Relaxed structures: P42/mnm Bi2MgO6(110) on F-43m AlAs(110)

1 cell of Bi2MgO6(110) on 3 of AlAs(110), with [1-10] along [1-1-2]; the film is strained by +1.7% and +0.5% in the plane and +0.0% along its normal. The learned potential PET-MAD placed the film on the substrate, for up to three pairs of terminations. DFT then relaxed up to 6 Å on each side of the interface, with the rest of the substrate held and the rest of the film rigid, and the same atoms of each slab alone.

The interface (27 Al, 27 As, 28 Bi, 14 Mg and 84 O atoms), relaxed in r2SCAN+rVV10:
180
Lattice="4.0073 5.6672 0 -8.0146 5.6672 0 0 0 56" pbc="T T F"
As -2.008 4.08 7.441
As 2 4.08 7.441
As -2.008 9.747 7.441
Al -4.011 5.238 8.121
Al -0.003 5.238 8.121
Al -4.011 10.905 8.121
Al -2.003 2.849 9.563
Al 2.004 2.848 9.563
Al -2.003 8.516 9.563
As -0.001 1.425 9.677
As -4.008 7.093 9.677
As -0.001 7.093 9.677
As -2.003 4.222 11.64
As 2.005 4.222 11.64
As -2.003 9.889 11.64
Al -4.006 5.652 11.68
Al 0.001 5.652 11.68
Al -4.006 11.32 11.68
As 0 1.417 13.662
Al -2.004 2.834 13.662
Al 2.004 2.834 13.662
As -4.007 7.084 13.662
As 0 7.084 13.662
Al -2.004 8.501 13.662
Al 0 0 15.666
As -6.011 4.25 15.666
As -2.004 4.25 15.666
As 2.004 4.25 15.666
Al -4.007 5.667 15.666
Al 0 5.667 15.666
As 0 1.417 17.67
Al -2.004 2.834 17.67
Al 2.004 2.834 17.67
As -4.007 7.084 17.67
As 0 7.084 17.67
Al -2.004 8.501 17.67
As -1.947 4.285 19.593
Al -4.001 5.577 19.556
As -2.063 9.955 19.636
Al 0.071 5.703 19.707
Al 3.915 5.706 19.691
As 1.991 4.15 19.84
As -0.062 1.573 21.611
Al -2.096 2.969 21.632
As -3.639 6.785 21.625
As 0.011 7.187 21.729
Al -1.996 8.621 21.675
Al 1.761 3.423 22.394
As -2.478 5.153 23.055
As 3.33 5.402 23.14
O 0.565 4.21 23.513
Al -5.108 6.31 23.537
As -2.562 10.059 23.578
Al -0.156 5.811 23.771
O -5.878 7.898 23.797
O -3.741 5.405 24.32
Al 0.913 3.042 24.921
O -0.628 2.395 25.355
O 0.042 6.417 25.373
O 1.802 3.812 26.173
O -2.889 7.741 26.338
Bi 2.033 6.473 26.402
Bi -3.46 9.71 26.545
Bi -1.654 4.178 26.757
Bi -4.504 6.152 26.772
Mg -0.916 7.961 26.761
O -2.972 2.586 26.906
O -5.432 4.197 26.881
Mg 1.572 3.412 28.039
O -3.104 5.232 28.003
O -0.426 3.114 28.096
O -5.922 7.069 28.095
O 1.388 5.677 28.618
O -1.246 7.602 28.729
O -4.02 9.49 28.689
O -2.732 2.817 30.035
O -5.392 4.705 30.006
O -0.051 0.944 30.097
O 1.514 3.192 30.071
Mg -3.275 4.89 30.052
O -1.179 5.01 30.142
Bi -5.936 6.74 30.147
Bi 0.103 6.696 30.058
Bi -2.604 8.617 30.09
Bi -0.656 2.977 30.164
Mg 2.802 4.927 30.18
O -3.829 6.899 30.167
O 1.424 5.797 31.406
O -1.242 7.708 31.445
O -3.91 9.618 31.404
O -0.58 2.961 32.204
O -3.245 4.872 32.164
O -5.91 6.786 32.202
Mg 0.762 2.039 33.51
O 1.983 3.762 33.51
Bi -1.906 3.928 33.511
O -0.679 5.673 33.513
Bi -4.588 5.816 33.51
Bi 1.425 5.821 33.511
O 3.542 5.982 33.51
O -3.355 7.554 33.51
Mg -1.241 7.708 33.511
O 0.868 7.858 33.514
Bi -3.913 9.592 33.51
O -1.808 9.741 33.51
O -0.58 2.964 34.819
O -5.913 6.785 34.817
O -3.246 4.875 34.858
O 1.423 5.795 35.617
O -1.242 7.706 35.577
O -3.907 9.62 35.615
O -0.02 0.928 36.923
O -2.683 2.839 36.925
Bi -0.579 2.987 36.924
O 1.539 3.148 36.923
O -5.358 4.721 36.923
Mg -3.245 4.874 36.923
Mg 2.765 4.873 36.923
O -1.136 5.024 36.927
Bi -5.917 6.759 36.923
Bi 0.098 6.761 36.924
O -3.812 6.907 36.923
Bi -2.584 8.649 36.923
O 1.424 5.797 38.232
O -3.91 9.618 38.23
O -1.242 7.708 38.271
O -0.58 2.961 39.03
O -3.245 4.872 38.99
O -5.91 6.786 39.028
Mg 0.762 2.039 40.336
O 1.983 3.762 40.336
Bi -1.906 3.928 40.337
O -0.679 5.673 40.338
Bi -4.588 5.816 40.336
Bi 1.425 5.821 40.337
O 3.542 5.982 40.336
O -3.355 7.554 40.336
Mg -1.241 7.708 40.337
O 0.868 7.858 40.34
Bi -3.913 9.592 40.336
O -1.808 9.741 40.336
O -0.58 2.964 41.645
O -5.913 6.785 41.643
O -3.246 4.875 41.684
O 1.423 5.795 42.443
O -1.242 7.706 42.403
O -3.907 9.62 42.441
O -0.031 0.924 43.732
O 1.547 3.15 43.736
Mg 2.763 4.869 43.696
Bi 0.09 6.762 43.704
Bi -2.577 8.649 43.703
O -2.708 2.827 43.76
Bi -0.577 2.983 43.769
O -5.354 4.701 43.758
Mg -3.247 4.87 43.796
O -1.143 5.042 43.765
Bi -5.92 6.759 43.767
O -3.789 6.917 43.763
O 1.455 5.797 45.036
O -3.943 9.618 45.035
O -1.242 7.709 45.064
O -0.589 2.981 45.862
O -3.253 4.868 45.907
O -5.919 6.749 45.861
Mg -1.247 7.699 47.045
Bi 1.397 5.83 47.066
Bi -3.896 9.569 47.065
Mg 0.754 2.029 47.315
Bi -1.906 3.915 47.303
O -0.669 5.72 47.303
Bi -4.6 5.819 47.303
O -3.306 7.584 47.295
O 0.808 7.812 47.311
O -1.83 9.678 47.31
O 1.993 3.785 47.392
O 3.52 5.939 47.412
O -0.6 2.983 48.483
O -5.905 6.748 48.483
O -3.253 4.867 48.579

The strained slab of P42/mnm Bi2MgO6(110) alone (28 Bi, 14 Mg and 84 O atoms), relaxed in r2SCAN+rVV10:
126
Lattice="4.0073 5.6672 0 -8.0146 5.6672 0 0 0 38.4" pbc="T T F"
O -3.265 4.877 7.529
O -0.595 2.99 7.654
O -5.935 6.764 7.654
O 3.509 5.958 8.749
Mg 0.742 2.044 8.843
O 1.982 3.797 8.751
Bi -1.915 3.923 8.807
O -0.679 5.728 8.828
Bi -4.615 5.832 8.806
O -3.326 7.6 8.826
O 0.802 7.822 8.827
O -1.845 9.695 8.828
Bi 1.385 5.839 9.055
Mg -1.262 7.711 9.066
Bi -3.909 9.584 9.054
O -3.265 4.878 10.206
O -0.602 2.996 10.28
O -5.926 6.761 10.279
O 1.436 5.806 11.085
O -1.261 7.713 11.054
O -3.958 9.621 11.085
Mg -3.264 4.88 12.316
O -0.044 0.933 12.393
O -2.725 2.833 12.37
Bi -0.593 2.991 12.355
O 1.531 3.16 12.392
O -5.369 4.708 12.371
Mg 2.747 4.881 12.426
O -1.157 5.052 12.371
Bi -5.934 6.769 12.354
Bi 0.072 6.77 12.415
O -3.802 6.928 12.369
Bi -2.593 8.658 12.414
O 1.407 5.806 13.683
O -1.259 7.717 13.722
O -3.927 9.627 13.681
O -3.262 4.881 14.441
O -0.597 2.969 14.481
O -5.927 6.795 14.479
Mg 0.745 2.047 15.787
O 1.966 3.77 15.787
Bi -1.923 3.936 15.788
O -0.696 5.681 15.789
Bi -4.604 5.824 15.787
Bi 1.408 5.829 15.788
O 3.526 5.99 15.787
O -3.372 7.563 15.787
Mg -1.258 7.716 15.787
O 0.851 7.866 15.791
Bi -3.93 9.601 15.787
O -1.825 9.749 15.786
O -0.596 2.972 17.096
O -3.263 4.883 17.134
O -5.93 6.793 17.094
O 1.406 5.803 17.893
O -1.258 7.714 17.854
O -3.924 9.628 17.892
O -0.037 0.936 19.2
O -2.7 2.847 19.202
Bi -0.595 2.995 19.201
O 1.522 3.157 19.2
O -5.375 4.729 19.2
Mg -3.261 4.882 19.2
Mg 2.749 4.881 19.2
O -1.153 5.032 19.204
Bi -5.934 6.767 19.199
Bi 0.081 6.769 19.201
O -3.829 6.915 19.199
Bi -2.601 8.658 19.2
O 1.407 5.806 20.509
O -1.259 7.717 20.547
O -3.927 9.627 20.507
O -0.597 2.969 21.307
O -3.262 4.881 21.267
O -5.927 6.795 21.305
Mg 0.745 2.047 22.613
O 1.966 3.77 22.612
Bi -1.923 3.936 22.614
O -0.696 5.681 22.615
Bi -4.604 5.824 22.613
Bi 1.408 5.829 22.614
O 3.526 5.99 22.613
O -3.372 7.563 22.613
Mg -1.258 7.716 22.613
O 0.851 7.866 22.616
Bi -3.93 9.601 22.612
O -1.825 9.749 22.612
O -0.596 2.972 23.922
O -5.93 6.793 23.92
O -3.263 4.883 23.96
O 1.406 5.803 24.719
O -1.258 7.714 24.679
O -3.924 9.628 24.718
O -0.048 0.933 26.009
O -2.725 2.835 26.037
Bi -0.594 2.992 26.045
O 1.53 3.158 26.013
O -5.37 4.709 26.034
Mg 2.746 4.878 25.973
O -1.159 5.05 26.041
Bi -5.936 6.767 26.044
Bi 0.073 6.77 25.981
O -3.806 6.926 26.04
Bi -2.594 8.657 25.98
Mg -3.263 4.879 26.073
O 1.438 5.805 27.313
O -1.259 7.717 27.341
O -3.96 9.626 27.311
O -0.606 2.989 28.139
O -5.935 6.757 28.138
O -3.27 4.876 28.183
Bi 1.381 5.838 29.342
Mg -1.264 7.707 29.322
Bi -3.912 9.577 29.342
Mg 0.737 2.037 29.592
Bi -1.923 3.923 29.58
O -0.686 5.728 29.58
Bi -4.616 5.827 29.579
O -3.323 7.593 29.572
O 0.792 7.82 29.588
O -1.846 9.686 29.587
O 1.976 3.793 29.668
O 3.503 5.948 29.688
O -0.617 2.992 30.76
O -5.922 6.756 30.76
O -3.27 4.875 30.856
